Relaxed structures: I4/mmm In(101) on F-43m CuI(111)A

7 cells of In(101) on 4 of CuI(111)A, with [12-1] along [10-1]; the film is strained by −3.3% and −3.9% in the plane and +5.7% along its normal. The learned potential PET-MAD placed the film on the substrate, for up to three pairs of terminations. DFT then relaxed up to 6 Å on each side of the interface, with the rest of the substrate held and the rest of the film rigid, and the same atoms of each slab alone.

The interface (Cu28I28In35), relaxed in r2SCAN+rVV10:
91
Lattice="8.4643 0 0 -4.2321 7.3303 0 0 0 50.4" pbc="T T F"
I 0.008 2.386 7.549
I 4.241 2.437 7.59
I -2.155 6.129 7.559
I 2.17 6.13 7.563
Cu 4.242 0.013 8.461
Cu 2.15 3.647 8.465
Cu 6.337 3.643 8.466
Cu 0.01 4.877 8.527
Cu 0.01 0 8.59
I -0.001 0.001 11.146
I 4.23 0.01 11.101
I 2.123 3.66 11.1
I 6.338 3.66 11.1
Cu 2.116 1.222 11.945
Cu 6.348 1.222 11.945
Cu 0 4.887 11.945
Cu 4.232 4.887 11.945
I 2.116 1.222 14.536
I 6.348 1.222 14.536
I 0 4.887 14.536
I 4.232 4.887 14.536
Cu 0 2.443 15.4
Cu 4.232 2.443 15.4
Cu -2.116 6.109 15.4
Cu 2.116 6.109 15.4
I 0 2.443 17.992
I 4.232 2.443 17.992
I -2.116 6.109 17.992
I 2.116 6.109 17.992
Cu 0 0 18.856
Cu 4.232 0 18.856
Cu -2.116 3.665 18.856
Cu 2.116 3.665 18.856
I 0 0 21.447
I 4.232 0 21.447
I -2.116 3.665 21.447
I 2.116 3.665 21.447
Cu 2.116 1.222 22.311
Cu 6.348 1.222 22.311
Cu 0 4.887 22.311
Cu 4.232 4.887 22.311
I 2.111 1.231 24.912
I 6.372 1.215 24.89
I -0.01 4.883 24.883
I 4.254 4.877 24.905
Cu 2.105 6.086 25.71
Cu 4.261 2.42 25.766
Cu 0.003 2.467 25.809
Cu -2.097 6.114 25.793
I 4.23 2.393 28.34
I 2.253 6.109 28.276
I -0.054 2.424 28.374
I -2.033 6.123 28.366
Cu 6.263 3.698 29.532
Cu 0.183 7.187 29.576
Cu 0.8 4.49 29.736
In 5.329 1.845 31.481
In 2.281 2.978 31.544
In 4.683 4.992 31.555
In -0.15 0.778 31.691
In 1.648 6.119 31.705
In -1.461 7.227 31.705
In -0.811 3.981 31.795
In 5.918 0.545 34.39
In 2.906 1.602 34.402
In -0.135 2.592 34.408
In 5.303 3.643 34.355
In 2.261 4.699 34.425
In -0.74 5.796 34.373
In -3.759 6.753 34.452
In 3.614 0.176 37.153
In 0.591 1.223 37.153
In 6.032 2.27 37.153
In 3.009 3.317 37.153
In -0.014 4.365 37.153
In -3.037 5.412 37.153
In 2.404 6.459 37.153
In 7.228 0.884 39.969
In 4.205 1.931 39.969
In 1.183 2.978 39.969
In -1.84 4.026 39.969
In 3.601 5.073 39.969
In 0.578 6.12 39.969
In -2.445 7.167 39.969
In 5.405 0.552 42.768
In 2.382 1.599 42.768
In -0.641 2.647 42.768
In 4.801 3.694 42.768
In 1.778 4.741 42.768
In -1.245 5.788 42.768
In 4.196 6.835 42.768

The strained slab of I4/mmm In(101) alone (In35), relaxed in r2SCAN+rVV10:
35
Lattice="8.4643 0 0 -4.2321 7.3303 0 0 0 25.6" pbc="T T F"
In -0.189 0.655 7.405
In 5.253 1.703 7.411
In 2.229 2.75 7.4
In -0.794 3.797 7.411
In 4.648 4.845 7.414
In 1.625 5.891 7.408
In -1.398 6.939 7.407
In 6.427 0.427 10.129
In 3.402 1.476 10.128
In 0.381 2.522 10.127
In 5.822 3.569 10.132
In 2.797 4.615 10.129
In -0.224 5.665 10.13
In -3.248 6.712 10.129
In 4.421 0.082 12.804
In 1.398 1.129 12.804
In 6.839 2.176 12.804
In 3.816 3.224 12.804
In 0.793 4.271 12.804
In -2.23 5.318 12.804
In 3.211 6.365 12.804
In -0.429 0.79 15.62
In 5.013 1.837 15.62
In 1.99 2.885 15.62
In -1.033 3.932 15.62
In 4.408 4.979 15.62
In 1.385 6.026 15.62
In -1.638 7.073 15.62
In 6.212 0.458 18.419
In 3.189 1.505 18.419
In 0.166 2.553 18.419
In 5.608 3.6 18.419
In 2.585 4.647 18.419
In -0.438 5.694 18.419
In -3.461 6.741 18.419

The interface (Cu28I28In35), relaxed in r2SCAN+rVV10:
91
Lattice="8.4643 0 0 -4.2321 7.3303 0 0 0 51.84" pbc="T T F"
I 4.236 2.362 6.809
I -2.043 6.137 6.821
I 2.057 6.149 6.81
Cu 0.008 7.326 7.852
Cu 2.944 4.139 8.068
Cu 5.535 4.125 8.073
Cu 4.237 6.387 8.069
I 0.004 0.03 10.435
I 4.235 -0.001 10.419
I -2.086 3.651 10.438
I 2.096 3.652 10.434
Cu 4.24 4.886 11.216
Cu 2.148 1.207 11.273
Cu 6.328 1.204 11.273
Cu 0.007 4.917 11.274
I 2.116 1.222 13.857
I 6.348 1.222 13.857
I 0 4.887 13.857
I 4.232 4.887 13.857
Cu 0 2.443 14.721
Cu 4.232 2.443 14.721
Cu -2.116 6.109 14.721
Cu 2.116 6.109 14.721
I 0 2.443 17.313
I 4.232 2.443 17.313
I -2.116 6.109 17.313
I 2.116 6.109 17.313
Cu 0 0 18.177
Cu 4.232 0 18.177
Cu -2.116 3.665 18.177
Cu 2.116 3.665 18.177
I 0 0 20.768
I 4.232 0 20.768
I -2.116 3.665 20.768
I 2.116 3.665 20.768
Cu 2.116 1.222 21.632
Cu 6.348 1.222 21.632
Cu 0 4.887 21.632
Cu 4.232 4.887 21.632
I 2.116 1.222 24.224
I 6.348 1.222 24.224
I 0 4.887 24.224
I 4.232 4.887 24.224
Cu 0.023 2.359 25.221
Cu 2.199 6.132 25.225
Cu 4.289 2.405 25.344
Cu -2.058 6.077 25.317
Cu 3.569 0.345 26.838
Cu 7.867 0.344 26.831
Cu 5.709 4.066 26.826
I -0.635 2.807 27.668
I 1.488 6.469 27.678
I 3.694 2.752 27.849
I -2.768 6.482 27.836
Cu 1.52 4.008 28.497
I 1.515 3.94 30.98
In 0.44 0.126 33.835
In 5.237 4.305 33.825
In 5.857 1.168 33.894
In -0.78 6.392 33.882
In 2.838 2.207 33.967
In -0.207 3.261 33.966
In 2.239 5.391 34.008
In 7.007 0.051 36.644
In 6.358 3.177 36.644
In -2.675 6.307 36.593
In 3.982 1.044 36.656
In 0.958 2.115 36.679
In 3.386 4.21 36.683
In 0.324 5.257 36.683
In 1.681 0.767 39.354
In 7.122 1.815 39.354
In 4.099 2.862 39.354
In 1.076 3.909 39.354
In -1.947 4.956 39.354
In 3.494 6.003 39.354
In 0.471 7.051 39.354
In -0.146 0.428 42.17
In 5.295 1.475 42.17
In 2.272 2.523 42.17
In -0.751 3.57 42.17
In 4.691 4.617 42.17
In 1.668 5.664 42.17
In -1.355 6.711 42.17
In 6.495 0.097 44.969
In 3.472 1.144 44.969
In 0.449 2.191 44.969
In 5.89 3.238 44.969
In 2.868 4.285 44.969
In -0.155 5.332 44.969
In -3.178 6.38 44.969
